Crystal record: CsInAs (C2/m)

CsInAs was modelled from RbInAs (C2/m; itself a constructed crystal) by replacing Rb by Cs.

The geometry is from PBEsol (VASP, 450 eV cutoff) under symmetry constraints. Single-point runs followed with the hybrid HSE06 (VASP). Values from the machine-learned potential MACE-MPA-0 and r2SCAN (VASP) follow a separate relaxation.

Computing times, on virtual CPUs of a shared Intel Xeon server
Method | k-points | One run
PBEsol (VASP) | 6×6×3 | 99 s on 1 CPU
r2SCAN (VASP) | 6×6×3 | 2.7 min on 2 CPUs
TM (VASP) | 6×6×3 | 3.5 min on 6 CPUs
r2SCANh (VASP) | 3×3×2 | 63 s on 8 CPUs
HSE06 (VASP) | 4×4×2 | 2.1 min on 16 CPUs
MACE-MPA-0 | n/a | under 1 s on 1 CPU
One run is the wall time to compute the 6-atom cell from scratch, at fixed geometry with those k-points, plus any analysis of its bands, orbitals and charges, which differs between methods. Semilocal runs correct the energies, forces and stresses of HSE06 (VASP) for a coarse k-mesh, and a single run's time leaves them out.

The HSE06 k-mesh is coarse, which can put its gap about 0.05 eV off.

{"space_group": "C2/m (No. 12)", "abc_angstrom": [11.507, 4.422, 8.291], "angles": [90, 99.66, 90], "sites": [["As", "4i", 0.1838, 0, 0.798], ["Cs", "4i", 0.1178, 0, 0.3313], ["In", "4i", 0.3788, 0, 0.0419]]}

At 0 K, PBEsol finds almost no stiffness against one strain.

Band gap (eV): PBEsol gives 0.49, HSE06 gives 0.98, r2SCAN gives 0.69
Formation energy (eV/atom): PBEsol gives −0.431, MACE-MPA-0 gives −0.419, r2SCAN gives −0.584
Volume per atom (Å³): PBEsol gives 34.66, MACE-MPA-0 gives 36.73, r2SCAN gives 36.02
Bulk modulus (GPa): MACE-MPA-0 gives 16
Harmonic-mean electron mass (m_e): PBEsol gives 0.250, HSE06 gives 0.347
Highest TO phonon at Γ (cm⁻¹): PBEsol gives 180, MACE-MPA-0 gives 158, r2SCAN gives 181

In PBEsol the gap is indirect; the valence edge is mainly As p.